Relaxed structures: amorphous SiO2/HfO2 with an oxide layer of 50% Ac and 50% Be

Each slab has the added oxide between SiO2 below and HfO2 above. Learned potentials melted, quenched and relaxed it. DFT then relaxed only its middle, for up to 12 steps.

A slab (Ac4Be4Hf24O106Si24), relaxed in r2SCAN:
162
Lattice="10.5 0 0 0 10.5 0 0 0 29" pbc="T T F"
O 4.412 6.795 5.423
O 7.144 5.593 5.524
O 6.762 8.245 5.562
O 9.366 8.758 5.571
O 7.743 0.365 5.757
O 1.712 7.989 5.753
Si 6.051 6.814 5.938
O 9.973 4.476 6.005
O 1.966 5.513 5.959
Si 2.872 6.86 6.143
Si 7.913 9.271 6.151
O 7.751 3.126 6.302
Si 8.308 4.665 6.328
O 5.55 1.588 6.432
Si 0.274 8.526 6.391
Si 7.18 1.645 6.632
Si 0.908 4.649 6.865
O 0.64 10.018 6.882
O 3.124 0.401 6.983
O 1.903 3.441 7.388
O 5.881 6.712 7.55
Si 4.538 0.977 7.55
O 10.245 7.582 7.59
O 8.402 5.485 7.725
O 3.268 7.054 7.721
O 7.734 9.245 7.8
Si 1.796 0.036 7.853
O 4.245 4.676 7.925
O 7.498 1.3 8.21
O 0.429 5.288 8.297
Si 4.544 6.226 8.308
Si 3.195 3.532 8.4
Si 9.655 6.299 8.375
O 5.365 10.351 8.401
O 4.045 2.17 8.508
O 1.057 1.199 8.748
Si 6.973 10.341 8.759
O 2.264 9.379 8.899
O 2.705 3.938 9.863
O 4.718 6.338 9.888
O 9.476 6.41 9.997
Si 0.328 1.27 10.203
O 7.196 10.217 10.323
O 9.409 1.913 10.397
Si 1.799 9.144 10.44
O 1.216 7.618 10.56
O 0.555 10.244 10.774
Si 0.207 6.498 11.092
Si 1.978 3.715 11.249
O 5.835 8.219 11.208
O 1.251 2.238 11.282
O 0.896 4.986 11.386
Si 4.982 6.864 11.408
O 2.882 9.52 11.518
Si 6.885 9.334 11.655
O 8.328 8.789 12.093
Ac 8.783 3.431 12.19
O 5.982 5.865 12.22
O 3.62 6.924 12.222
O 3.043 3.672 12.463
O 10.068 6.834 12.543
O 6.206 10.213 12.829
Be 4.367 2.838 12.867
O 5.74 3.452 13.034
Ac 1.877 0.201 13.238
Si 9.386 8.271 13.208
O 4.178 1.373 13.265
O 0.131 9.229 13.471
Si 6.149 4.937 13.559
O 8.281 1.87 13.765
Si 5.187 0.289 13.933
O 7.736 4.963 13.858
O 0.107 4.047 13.99
Ac 2.708 5.76 13.951
O 8.631 7.791 14.519
O 4.189 9.719 14.649
O 5.152 5.353 14.801
O 0.384 1.521 14.975
O 6.103 0.938 15.122
Si 7.513 1.76 15.135
Si 0.675 3.111 15.178
O 2.24 3.506 15.495
Ac 9.409 5.874 15.463
O 1.247 6.83 15.535
O 7.297 3.183 15.924
Be 4.106 8.847 15.897
O 3.964 7.31 15.982
Be 9.956 1.048 16.152
Be 4.747 5.909 16.236
O 8.389 0.85 16.252
O 0.05 3.539 16.633
O 3.443 5.249 17.201
Hf 2.208 7.22 17.204
O 3.498 9.353 17.287
O 0.213 0.996 17.494
O 5.861 5.66 17.503
O 8.877 8.083 17.471
Hf 1.985 3.837 17.553
O 2.779 1.916 17.823
O 5.692 1.934 17.764
Hf 6.921 3.71 17.768
O 0.991 8.787 17.767
O 6.242 8.982 17.825
O 0.971 5.648 17.887
Hf 7.097 0.373 18.004
O 8.392 5.237 17.973
Hf 1.987 0.054 18.087
Hf 7.325 7.134 18.242
O 8.14 2.381 18.606
O 3.433 7.258 19.019
Hf 9.903 8.737 19.118
O 8.661 10.438 19.142
Hf 9.886 1.72 19.205
Hf 4.444 5.48 19.17
Hf 4.629 8.954 19.174
Hf 4.332 1.998 19.251
O 3.255 3.83 19.341
Hf 10.011 5.541 19.264
O 3.396 0.104 19.542
O 0.35 3.579 19.506
O 5.824 3.805 19.597
O 0.694 0.101 19.734
O 5.895 0.236 19.69
O 5.854 7.172 19.72
O 8.592 7.138 19.752
O 0.611 7.173 19.782
O 9.948 1.912 21.335
O 9.947 5.411 21.334
O 9.947 8.911 21.335
O 4.695 1.913 21.359
O 4.694 5.413 21.357
O 4.694 8.912 21.358
O 1.976 1.905 21.544
O 7.221 1.915 21.542
O 1.975 5.407 21.541
O 7.221 5.412 21.543
O 1.976 8.908 21.544
O 7.219 8.913 21.545
Hf 0.862 0.157 21.823
Hf 6.106 0.163 21.84
Hf 0.862 3.656 21.82
Hf 6.106 3.662 21.84
Hf 0.861 7.158 21.82
Hf 6.106 7.161 21.84
Hf 3.442 1.906 22.942
Hf 8.699 1.912 22.922
Hf 3.441 5.407 22.939
Hf 8.699 5.41 22.922
Hf 3.442 8.906 22.942
Hf 8.698 8.911 22.922
O 4.737 0.16 23.314
O 9.989 0.161 23.29
O 4.737 3.66 23.316
O 9.992 3.658 23.29
O 4.737 7.158 23.315
O 9.991 7.162 23.289
O 2.293 0.156 23.363
O 7.551 0.164 23.357
O 2.294 3.657 23.357
O 7.552 3.663 23.358
O 2.294 7.156 23.358
O 7.552 7.161 23.357

A slab (Ac4Be4Hf24O106Si24), relaxed in r2SCAN:
162
Lattice="10.5 0 0 0 10.5 0 0 0 29" pbc="T T F"
O 4.008 6.889 5.393
O 0.987 2.714 5.531
O 1.86 5.415 5.519
O 1.375 8.033 5.577
O 0.278 0.039 5.723
O 5.607 4.732 5.763
O 6.736 7.254 5.778
O 9.162 8.438 5.931
Si 2.464 6.873 5.99
O 5.872 1.86 6.114
Si 5.41 6.345 6.087
Si 0.933 4.253 6.152
Si 0.179 8.973 6.23
O 9.908 4.815 6.258
Si 1.073 1.298 6.383
O 6.916 9.828 6.377
O 2.594 0.757 6.604
Si 6.163 3.413 6.58
O 7.766 3.491 6.599
Si 7.649 8.38 6.569
Si 6.219 0.589 7.111
Si 8.824 4.387 7.399
O 2.664 7.051 7.61
O 1.383 4.031 7.682
O 5.21 6.527 7.686
O 4.829 0.07 7.807
O 0.377 8.959 7.828
O 0.527 1.597 7.912
Si 3.307 0.58 8.059
O 5.564 3.476 8.081
O 8.032 5.595 8.079
O 7.292 1.156 8.223
O 7.77 8.082 8.179
Si 3.836 6.4 8.537
O 9.531 3.603 8.639
O 3.392 2.081 8.681
Si 0.557 3.048 8.661
O 3.46 4.846 8.659
Si 4.21 3.451 8.945
O 2.446 10.055 9.021
Si 7.877 6.784 9.131
Si 0.934 9.477 9.233
O 9.336 6.777 9.816
Si 7.488 1.011 9.888
O 4.087 7.156 9.914
O 1.133 2.97 10.133
O 1.113 8.146 10.14
O 0.202 0.028 10.157
O 6.693 6.644 10.229
O 4.489 3.437 10.54
O 6.039 1.37 10.566
O 8.524 2.063 10.578
O 7.916 10.054 10.557
Si 10.414 7.349 10.829
Si 5.274 6.946 11.024
Si 5.57 2.666 11.445
Ac 1.703 1.255 11.465
O 0.757 6.218 11.603
O 9.44 4.289 11.702
O 5.402 8.405 11.745
O 6.841 3.58 11.828
Si 8.389 3.066 11.875
O 9.512 8.188 11.902
Si 8.6 9.565 11.956
O 4.749 5.908 12.111
Si 0.132 5.029 12.501
O 9.666 10.482 12.729
O 4.761 2.151 12.752
O 1.446 4.152 12.9
O 7.475 9.162 13.115
Si 5.854 8.819 13.247
O 8.679 2.37 13.288
Be 9.686 1.24 13.623
O 5.064 10.198 13.59
O 0.797 1.72 13.692
O 10.12 5.739 13.846
Ac 3.23 6.244 13.849
Be 1.099 3.19 14.002
Si 5.027 1.239 14.097
O 5.426 7.712 14.341
O 2.195 8.866 14.547
Ac 10.073 8.647 14.802
O 3.63 1.37 14.931
O 6.351 1.587 14.914
O 9.58 0.883 15.221
Be 0.501 1.688 15.349
O 3.597 4.46 15.414
O 0.901 3.356 15.511
O 8.461 6.962 15.721
Hf 9.671 5.421 15.81
Hf 8.028 2.078 15.944
O 8.323 3.963 15.898
O 0.748 6.883 16.024
Hf 2.917 9.991 15.966
Hf 2.864 2.929 16.324
O 1.524 1.072 16.355
Ac 6.219 7.304 16.762
O 4.624 9.438 16.813
O 1.685 9.213 17.365
O 4.126 1.643 17.473
O 9.45 1.75 17.632
O 6.912 1.875 17.606
O 7.113 9.309 17.58
O 9.752 8.997 17.698
O 10.014 5.599 17.807
Hf 0.372 0.29 18.034
Hf 5.762 0.264 18.045
Hf 0.664 7.418 17.977
O 2.551 3.658 18.239
O 5.03 5.607 18.39
O 2.33 6.79 18.801
Be 5.808 4.385 19.015
O 7.506 7.086 18.989
O 7.276 4.037 19.099
O 1.732 0.971 19.208
Hf 3.305 5.214 19.233
Hf 8.351 9.008 19.235
Hf 8.334 2.081 19.29
Hf 3.384 1.879 19.352
Hf 8.754 5.468 19.359
O 7.259 0.277 19.572
O 4.641 0.359 19.726
O 9.769 0.167 19.754
O 4.686 3.607 19.825
O 9.698 3.646 19.841
O 9.985 7.273 19.776
O 3.418 1.952 21.441
O 8.668 1.955 21.43
O 3.418 5.451 21.441
O 8.672 5.457 21.427
O 3.414 8.959 21.442
O 8.668 8.966 21.427
O 0.7 1.956 21.632
O 5.946 1.953 21.635
O 0.7 5.453 21.629
O 5.946 5.456 21.627
O 0.697 8.957 21.634
O 5.944 8.956 21.628
Hf 4.829 0.205 21.924
Hf 10.084 0.208 21.915
Hf 4.833 3.704 21.921
Hf 10.085 3.704 21.912
Hf 4.832 7.205 21.922
Hf 10.087 7.205 21.91
Hf 2.17 1.953 23.027
Hf 7.423 1.954 23.017
Hf 2.169 5.451 23.025
Hf 7.422 5.456 23.012
Hf 2.168 8.954 23.028
Hf 7.421 8.956 23.013
O 1.022 0.206 23.448
O 3.465 0.204 23.403
O 6.276 0.203 23.446
O 8.717 0.208 23.39
O 1.021 3.705 23.448
O 3.466 3.7 23.397
O 6.277 3.708 23.443
O 8.716 3.706 23.383
O 1.024 7.202 23.443
O 3.467 7.203 23.397
O 6.278 7.207 23.441
O 8.719 7.208 23.38

A slab (Ac4Be4Hf24O106Si24), relaxed in r2SCAN:
162
Lattice="10.5 0 0 0 10.5 0 0 0 29" pbc="T T F"
O 7.545 0.778 5.37
O 10.329 0.141 5.486
O 1.851 8.677 5.597
O 4.796 1.503 5.713
O 2.401 5.958 5.815
O 2.276 0.732 5.863
O 6.737 3.185 5.881
Si 8.825 0.057 6.098
Si 6.364 1.635 6.127
O 4.416 7.71 6.099
O 8.548 8.969 6.093
Si 1.202 10.078 6.191
O 6.147 5.694 6.293
Si 2.773 7.508 6.251
O 2.776 3.269 6.373
Si 3.366 1.736 6.48
O 0.393 4.509 6.829
Si 2.027 4.667 6.783
Si 6.69 4.343 6.994
O 9.346 6.672 7.034
Si 5.548 6.995 7.055
Si 8.456 7.984 7.359
O 8.212 4.478 7.537
O 8.913 0.657 7.63
Si 9.656 5.201 7.645
O 6.854 7.806 7.567
O 6.475 1.238 7.709
O 0.888 9.844 7.781
O 2.497 7.604 7.85
O 3.584 1.217 7.996
O 5.593 3.934 8.136
O 2.55 5.073 8.271
O 4.798 6.534 8.415
Si 7.773 1.135 8.692
O 9.142 8.653 8.663
Si 3.217 6.475 8.761
Si 0.05 9.358 9.084
O 8.573 2.539 9.215
O 10.115 5.268 9.192
Si 3.387 0.697 9.554
O 0.744 8.039 9.724
O 2.689 9.734 9.703
Si 5.979 4.017 9.775
Si 8.893 4.059 9.822
O 7.425 4.8 9.866
O 4.848 0.267 10.045
O 7.42 0.262 9.995
O 6.105 2.488 10.329
O 3.049 7.028 10.282
Si 2.165 8.369 10.431
O 0.03 10.387 10.351
O 2.712 1.775 10.621
Si 6.108 0.935 10.741
O 5.007 4.79 10.773
O 9.357 3.924 11.334
O 1.718 8.811 11.928
Si 0.561 10.016 11.886
Ac 7.876 7.966 12.066
O 6.169 0.464 12.254
Si 2.415 1.903 12.269
Si 5.548 5.179 12.342
O 5.983 6.727 12.341
O 6.933 4.196 12.531
O 1.375 0.688 12.618
Si 8.537 4.439 12.659
O 9.802 9.57 12.72
O 1.528 3.167 12.848
O 3.827 1.544 13.013
O 8.84 5.963 13.057
O 4.474 4.742 13.404
Si 5.127 0.605 13.543
O 9.29 3.46 13.757
O 4.658 9.661 14.034
Si 0.436 3.409 14.104
O 7.916 8.883 14.179
Be 9.286 9.565 14.209
O 6.005 1.451 14.59
O 0.42 4.876 14.85
Ac 2.441 9.55 15.102
O 0.654 2.215 15.173
O 6.932 5.388 15.258
O 10.336 9.913 15.31
Ac 5.165 3.658 15.434
Be 7.146 0.853 15.537
O 2.735 3.773 15.537
Hf 8.802 5.266 15.637
O 1.206 7.486 15.725
O 8.431 1.61 15.764
Ac 6.261 7.877 15.803
Hf 2.102 5.628 15.912
O 2.999 1.153 15.975
Be 2.078 2.445 16.036
O 3.935 6.391 16.216
O 8.77 7.119 16.278
O 6.659 10.22 16.411
Hf 10.027 1.141 16.664
Hf 10.204 8.347 16.851
Be 5.492 0.215 17.176
O 8.748 4.311 17.297
O 4.39 9.645 17.456
O 1.496 2.335 17.623
O 1.501 9.877 17.57
O 9.106 9.948 17.579
O 5.046 1.551 17.785
O 5.05 4.255 17.825
O 2.019 5.217 17.794
Hf 3.068 0.888 18.054
Hf 4.069 5.971 18.282
O 5.66 7.258 18.285
O 9.504 1.869 18.506
O 0.282 7.55 18.516
Hf 8.545 3.631 19.194
Hf 1.749 3.71 19.228
O 3.216 7.59 19.227
Hf 8.511 0.269 19.305
Hf 4.95 8.813 19.293
O 7.183 2.007 19.372
Hf 5.351 2.984 19.35
Hf 1.502 8.785 19.37
O 3.297 2.315 19.467
O 6.708 9.851 19.71
O 10.384 4.357 19.767
O 6.813 4.511 19.802
O 3.261 10.089 19.765
O 3.385 4.808 19.853
O 10.367 10.06 19.892
O 1.569 8.683 21.449
O 5.078 8.682 21.449
O 8.588 8.684 21.449
O 1.575 3.432 21.457
O 5.077 3.432 21.454
O 8.579 3.434 21.452
O 1.576 0.711 21.644
O 5.077 0.707 21.645
O 8.579 0.71 21.641
O 1.574 5.958 21.645
O 5.075 5.957 21.646
O 8.576 5.96 21.641
Hf 3.323 4.843 21.939
Hf 6.827 4.844 21.936
Hf 10.324 4.841 21.937
Hf 3.324 10.096 21.933
Hf 6.829 10.095 21.931
Hf 10.327 10.091 21.934
Hf 1.576 2.176 23.039
Hf 5.077 2.179 23.036
Hf 8.579 2.177 23.034
Hf 1.573 7.43 23.033
Hf 5.076 7.429 23.033
Hf 8.578 7.429 23.032
O 3.326 3.472 23.412
O 6.828 3.471 23.407
O 10.322 3.469 23.41
O 3.322 8.723 23.401
O 6.829 8.722 23.401
O 10.327 8.721 23.412
O 3.326 1.03 23.46
O 6.828 1.03 23.459
O 10.326 1.026 23.462
O 3.325 6.283 23.461
O 6.827 6.282 23.459
O 10.323 6.278 23.461

A slab (Ac4Be4Hf24O106Si24), relaxed in r2SCAN:
162
Lattice="10.5 0 0 0 10.5 0 0 0 28" pbc="T T F"
O 3.939 5.173 5.031
O 6.318 6.711 5.008
O 8.316 8.392 5.187
O 9.181 1.003 5.328
O 1.421 1.264 5.262
O 1.202 4.577 5.326
O 3.978 0.631 5.463
O 8.992 4.563 5.524
O 10.44 6.802 5.534
O 5.67 9.144 5.495
O 0.269 9.429 5.463
O 6.534 1.057 5.687
Si 5.37 5.598 5.7
Si 0.126 0.5 5.845
Si 6.825 8.054 5.769
O 6.305 4.277 5.856
Si 2.709 4.539 5.919
Si 9.786 8.22 5.893
Si 10.389 5.257 6.007
Si 5.329 0.082 6.137
Si 2.78 1.459 6.131
O 3.137 3.019 6.216
Si 7.97 1.132 6.41
Si 7.769 4.099 6.514
O 8.038 2.604 7.045
O 4.993 6.322 7.1
O 2.613 5.385 7.303
O 7.034 8.044 7.398
O 0.086 0.824 7.458
O 9.595 8.329 7.508
O 8.042 10.459 7.521
O 2.591 0.856 7.632
O 10.423 5.112 7.642
O 5.168 0.045 7.76
O 7.86 4.992 7.864
Si 3.793 6.082 8.143
Si 8.206 8.943 8.087
Si 1.27 0.757 8.559
Si 9.235 4.966 8.733
O 3.227 7.5 8.883
O 4.626 2.265 9.136
Si 4.922 0.658 9.223
O 4.413 5.022 9.209
O 1.437 9.705 9.192
O 1.142 1.901 9.622
O 9.495 3.703 9.69
Si 2.761 8.878 9.727
O 8.157 8.933 9.671
O 8.889 6.145 9.793
O 3.874 10.052 9.798
Si 4.429 3.627 10.033
O 6.138 0.599 10.294
O 2.963 3.495 10.621
Si 1.815 2.468 10.978
Si 9.63 3.531 11.315
O 5.479 3.719 11.267
Si 8.393 6.072 11.338
O 2.626 8.472 11.346
Si 8.326 8.923 11.259
O 6.818 5.893 11.644
O 0.704 3.412 11.681
O 9.561 9.869 11.714
O 8.818 2.279 11.762
Si 6.066 0.154 11.853
O 8.794 7.512 11.896
O 6.849 9.19 11.901
O 2.139 1.33 12.035
O 9.172 4.883 12.081
Si 5.904 4.78 12.447
Be 1.669 7.565 12.401
Be 3.729 9.196 12.431
O 4.576 10.456 12.43
O 6.794 1.032 12.971
O 4.601 5.554 13.027
O 2.286 6.307 12.964
Be 3.781 6.819 13.043
O 0.701 8.336 13.331
Si 10.128 9.524 13.261
Hf 8.851 1.445 13.556
O 3.054 3.42 13.645
O 0.251 0.443 13.711
O 6.599 4.059 13.688
O 4.023 8.258 13.695
Hf 1.543 2.126 13.827
Be 3.046 4.951 13.796
O 8.743 9.64 14.087
O 10.179 2.901 14.197
Ac 5.237 2.212 14.673
Ac 6.419 8.802 14.738
O 7.832 1.968 15.116
O 2.62 1.133 15.18
O 2.774 5.303 15.324
O 7.955 7.124 15.318
Ac 8.354 4.469 15.599
Ac 2.174 7.665 15.633
O 6.259 0.221 16.233
O 4.892 6.07 16.73
O 10.287 6.454 16.673
O 4.033 9.548 16.787
O 9.462 2.624 16.948
O 3.924 2.728 16.954
O 1.376 9.538 16.994
Hf 2.813 0.602 17.08
Hf 7.942 1.192 17.119
O 6.682 3.058 17.061
Hf 3.313 4.801 17.122
Hf 8.569 7.598 17.126
O 8.969 9.772 17.099
O 6.664 8.281 17.549
O 2.335 6.538 17.794
O 7.664 5.96 17.858
O 1.529 4.145 17.959
Hf 5.451 9.758 18.264
O 1.365 1.139 18.359
Hf 5.377 2.605 18.443
Hf 5.787 6.466 18.401
Hf 0.033 9.919 18.405
Hf 0.146 2.777 18.487
Hf 0.546 6.006 18.468
O 6.686 0.953 18.682
O 4.142 0.896 18.823
O 4.628 4.545 18.887
O 9.917 7.932 18.863
O 9.407 1.043 18.969
O 9.715 4.528 19.015
O 4.59 8.032 19.024
O 0.336 2.74 20.591
O 5.586 2.741 20.593
O 0.336 6.249 20.589
O 5.586 6.246 20.593
O 0.338 9.747 20.59
O 5.587 9.747 20.593
O 3.059 2.75 20.787
O 8.308 2.751 20.787
O 3.059 6.249 20.788
O 8.308 6.25 20.785
O 3.059 9.749 20.786
O 8.31 9.748 20.786
Hf 4.175 0.999 21.076
Hf 9.425 1 21.074
Hf 4.173 4.5 21.079
Hf 9.422 4.501 21.076
Hf 4.174 8.001 21.076
Hf 9.425 8 21.074
Hf 1.588 2.747 22.175
Hf 6.839 2.747 22.177
Hf 1.588 6.249 22.175
Hf 6.839 6.249 22.177
Hf 1.588 9.748 22.175
Hf 6.84 9.748 22.176
O 0.295 0.999 22.547
O 5.546 1 22.549
O 0.296 4.501 22.545
O 0.295 8.001 22.547
O 5.546 8.003 22.549
O 2.736 0.999 22.6
O 7.987 0.998 22.599
O 2.736 4.499 22.603
O 5.546 4.499 22.551
O 7.987 4.5 22.603
O 2.736 7.998 22.601
O 7.988 7.997 22.601

A slab (Ac4Be4Hf24O106Si24), relaxed in r2SCAN:
162
Lattice="10.5 0 0 0 10.5 0 0 0 29" pbc="T T F"
O 1.486 5.811 5.272
O 2.027 2.975 5.527
O 1.448 0.438 5.565
O 0.643 8.482 5.628
O 9.312 0.175 5.946
O 3.98 1.221 5.943
O 10.128 4.132 6.024
Si 1.259 4.335 5.985
O 6.756 0.891 6.108
Si 1.515 7.2 6.181
O 5.111 9.277 6.189
Si 0.287 9.986 6.187
Si 2.407 1.551 6.261
O 3.102 7.544 6.394
Si 5.26 0.381 6.514
Si 8.188 0.898 6.92
Si 4.492 8.036 7.072
O 8.543 2.497 7.247
O 7.865 5.227 7.201
Si 9.067 4.085 7.28
O 5.612 6.841 7.268
O 1.867 4.511 7.488
O 0.76 6.857 7.587
O 0.387 9.993 7.811
O 2.063 1.444 7.891
O 5.217 0.581 8.114
Si 6.961 6.324 8.067
O 8.077 10.421 8.266
Si 0.943 5.465 8.408
O 10.018 4.666 8.531
O 7.754 7.709 8.499
O 4.125 8.691 8.529
Si 0.948 0.635 8.812
O 10.396 1.84 9.225
Si 7.723 9.153 9.234
Si 4.861 9.972 9.222
O 6.548 5.398 9.323
O 1.825 5.72 9.755
O 6.255 9.401 9.819
O 1.386 10.39 10.166
O 8.354 3.597 10.331
O 10.147 6.671 10.335
O 4.173 0.158 10.529
Si 9.574 2.484 10.498
O 8.655 8.796 10.53
Si 7.262 4.799 10.643
Si 1.114 6.474 10.998
O 8.872 1.118 11.067
Si 8.975 7.339 11.206
O 1.606 7.988 11.334
O 7.871 6.155 11.357
O 0.204 3.127 11.473
O 6.084 4.278 11.614
Si 1.395 9.583 11.559
Si 4.051 0.233 12.166
O 1.138 5.495 12.282
O 0.01 9.915 12.441
Si 9.069 0.38 12.488
O 2.607 10.061 12.487
O 9.521 7.528 12.703
O 3.981 1.702 12.821
Si 0.733 3.976 12.768
O 5.226 9.918 12.9
O 7.854 9.913 12.939
Si 6.021 4.588 13.22
O 2.098 3.365 13.386
O 9.237 1.576 13.54
O 5.88 6.146 13.607
Be 10.462 8.404 13.601
O 7.372 3.96 13.849
Si 3.508 2.785 13.947
O 4.709 3.902 13.918
O 10.048 4.037 13.866
Si 6.512 10.034 13.924
Be 8.704 3.073 14.067
O 1.328 7.822 14.296
Ac 8.091 6.864 14.593
O 6.594 0.888 14.75
O 6.448 8.707 14.866
O 9.811 8.938 14.933
Be 1.166 6.544 15.153
Be 0.816 8.76 15.428
O 3.539 2.369 15.519
O 10.245 6.059 15.544
Ac 4.536 7.108 15.559
O 8.674 2.908 15.721
Ac 9.955 0.731 15.779
O 0.959 2.713 15.884
O 2.304 6.045 16.041
Hf 10.13 4.194 16.158
O 1.516 9.85 16.195
Ac 6.221 2.624 16.283
O 6.42 5.657 16.358
Hf 2.307 2.566 17.318
O 8.64 0.431 17.748
O 5.934 0.541 17.672
O 8.723 4.775 17.672
O 3.296 0.822 17.838
O 3.391 4.321 17.759
O 0.814 7.819 17.82
O 3.325 7.875 17.822
O 5.945 7.939 17.766
O 8.479 7.859 17.834
O 0.789 4.188 17.973
Hf 1.992 6.13 18.102
Hf 7.233 6.239 18.076
Hf 1.98 9.64 18.141
O 0.796 1.276 18.174
Hf 7.143 9.578 18.252
O 5.68 2.791 18.873
Hf 4.687 0.904 19.288
O 5.721 5.931 19.347
Hf 9.917 7.855 19.336
Hf 9.763 0.782 19.37
Hf 4.479 4.242 19.437
Hf 9.762 4.502 19.394
Hf 4.619 7.873 19.395
O 0.505 9.6 19.544
O 0.519 6.116 19.596
O 8.986 2.635 19.803
O 3.229 6.135 19.806
O 3.292 9.57 19.816
O 5.796 9.595 19.752
O 3.285 2.575 19.881
O 8.48 6.105 19.863
O 8.49 9.569 19.88
O 4.46 0.846 21.519
O 9.707 0.856 21.507
O 4.464 4.349 21.517
O 9.708 4.353 21.511
O 4.464 7.841 21.522
O 9.711 7.85 21.512
O 1.933 0.841 21.703
O 7.179 0.856 21.711
O 1.933 4.341 21.705
O 7.181 4.358 21.716
O 1.937 7.84 21.71
O 7.182 7.853 21.714
Hf 3.049 2.593 21.997
Hf 8.295 2.606 21.996
Hf 3.051 6.089 22
Hf 8.297 6.105 22
Hf 3.05 9.592 22.002
Hf 8.294 9.605 21.994
Hf 0.459 0.844 23.091
Hf 5.711 0.851 23.105
Hf 0.461 4.341 23.095
Hf 5.71 4.351 23.107
Hf 0.462 7.842 23.096
Hf 5.712 7.849 23.109
O 1.609 2.59 23.518
O 4.417 2.601 23.474
O 6.859 2.602 23.527
O 9.667 2.601 23.467
O 1.606 6.089 23.519
O 4.414 6.093 23.482
O 6.859 6.105 23.533
O 9.665 6.099 23.473
O 1.605 9.591 23.519
O 4.413 9.598 23.48
O 6.856 9.602 23.524
O 9.664 9.605 23.465

A slab (Ac4Be4Hf24O106Si24), relaxed in r2SCAN:
162
Lattice="10.5 0 0 0 10.5 0 0 0 29" pbc="T T F"
O 3.78 10.468 5.205
O 1.109 0.936 5.284
O 9.047 0.356 5.495
O 6.567 9.819 5.464
O 8.426 7.992 5.622
Si 2.573 0.771 5.965
Si 8.095 9.594 5.996
Si 10.237 1.318 6.119
O 10.096 2.97 6.129
O 6.473 6.124 6.121
Si 5.128 10.182 6.129
O 3.135 2.263 6.303
O 8.878 5.301 6.368
Si 7.968 6.648 6.478
O 5.051 3.951 6.648
O 5.435 1.147 6.811
O 4.681 8.892 7.014
Si 4.541 2.48 7.099
Si 9.962 4.317 7.091
Si 5.628 5.337 7.271
O 0.673 5.413 7.371
O 2.347 10.496 7.4
O 8.275 9.634 7.609
O 10.433 0.871 7.673
O 2.32 7.533 7.789
O 4.578 6.407 7.879
O 7.896 7.128 8.047
Si 3.906 7.888 8.028
Si 0.96 6.769 8.264
O 10.276 7.886 8.252
Si 1.273 0.52 8.505
O 9.624 3.639 8.538
O 6.603 4.826 8.47
Si 8.754 8.41 8.561
O 4.354 2.448 8.706
O 7.5 2.023 8.983
O 1.838 1.936 9.126
O 4.115 8.675 9.394
Si 8.712 2.849 9.599
O 1.197 9.889 9.659
Si 3.116 2.684 9.823
O 1.219 6.303 9.809
O 8.093 8.672 10.047
Ac 5.907 0.864 10.13
O 2.821 4.257 10.108
Si 6.818 4.819 10.126
O 9.529 1.734 10.503
O 8.245 4.126 10.5
O 6.88 6.352 10.712
Si 2.284 5.63 10.833
O 5.779 3.839 10.86
O 3.736 1.874 11.044
Si 4.077 8.259 10.957
O 3.475 6.766 11.099
Si 7.195 7.853 11.239
Si 1.558 9.872 11.257
O 5.633 8.553 11.351
O 3.188 9.508 11.569
O 1.312 0.942 11.676
Si 10.381 1.727 11.869
O 0.789 8.799 12.117
Be 5.936 3.126 12.229
O 0.08 3.273 12.218
O 6.149 1.54 12.345
O 1.654 5.286 12.274
O 7.791 8.211 12.648
O 9.7 0.844 13.065
Si 0.997 4.155 13.242
Ac 3.712 1.455 13.495
O 5.381 3.784 13.483
Be 1.343 8.779 13.561
O 2.021 3.052 13.901
O 1.598 10.288 14.12
Ac 7.423 10.026 14.248
Si 0.086 0.312 14.412
O 3.759 5.694 14.412
O 1.662 7.525 14.352
O 0.25 4.518 14.624
Si 5.072 4.752 14.729
O 9.716 9.578 14.953
Si 2.948 6.924 15.152
O 5.268 0.662 15.261
O 0.056 1.654 15.341
Be 0.953 3.105 15.264
O 6.211 5.717 15.336
O 3.934 8.151 15.48
O 4.666 3.606 15.891
O 7.917 1.603 16.052
Ac 10.284 7.013 16.226
O 6.561 8.647 16.153
O 2.248 6.153 16.429
Be 9.402 1.627 16.47
O 1.72 3.115 16.602
Hf 6.124 2.117 16.713
Hf 4.741 9.642 16.674
Hf 6.293 6.837 17.033
Hf 3.128 4.424 17.271
O 8.177 6.177 17.268
O 2.967 10.296 17.478
O 4.776 5.591 17.657
O 10.098 1.664 17.83
O 9.873 8.718 17.769
O 5.574 0.665 17.909
Hf 1.821 1.525 18.023
O 3.626 2.549 18.186
O 4.703 8.384 18.2
O 6.45 2.991 18.471
O 10.466 5.663 18.497
O 2.672 5.245 19.072
Hf 8.51 5.782 19.24
O 6.602 6.41 19.236
Hf 3.162 9.222 19.363
O 1.345 10.45 19.356
O 1.28 2.699 19.523
Hf 5.026 2.095 19.596
O 1.447 7.934 19.599
Hf 10.25 9.218 19.561
Hf 4.742 5.796 19.708
Hf 9.927 2.226 19.753
Hf 1.147 6.059 19.975
O 8.979 3.975 20.149
O 3.969 0.391 20.195
O 9.196 0.396 20.224
O 9.31 7.332 20.227
O 4.423 3.897 20.309
O 3.786 7.406 20.332
O 0.001 2.167 21.875
O 5.254 2.167 21.881
O 0.004 5.663 21.874
O 5.253 5.669 21.882
O 0.003 9.164 21.875
O 5.257 9.164 21.88
O 2.729 2.17 22.077
O 7.974 2.168 22.069
O 2.727 5.671 22.076
O 7.977 5.671 22.068
O 2.726 9.172 22.077
O 7.978 9.168 22.069
Hf 3.842 0.42 22.369
Hf 9.092 0.42 22.357
Hf 3.843 3.922 22.366
Hf 9.091 3.919 22.355
Hf 3.841 7.422 22.368
Hf 9.093 7.419 22.356
Hf 1.255 2.169 23.462
Hf 6.508 2.167 23.463
Hf 1.255 5.667 23.462
Hf 6.51 5.669 23.463
Hf 1.253 9.168 23.463
Hf 6.511 9.166 23.463
O 5.216 0.418 23.838
O 10.462 0.419 23.83
O 5.215 3.921 23.838
O 10.461 3.919 23.83
O 5.215 7.424 23.837
O 10.461 7.419 23.83
O 2.402 0.42 23.892
O 7.658 0.418 23.885
O 2.403 3.919 23.89
O 7.656 3.919 23.882
O 2.401 7.419 23.891
O 7.658 7.417 23.886
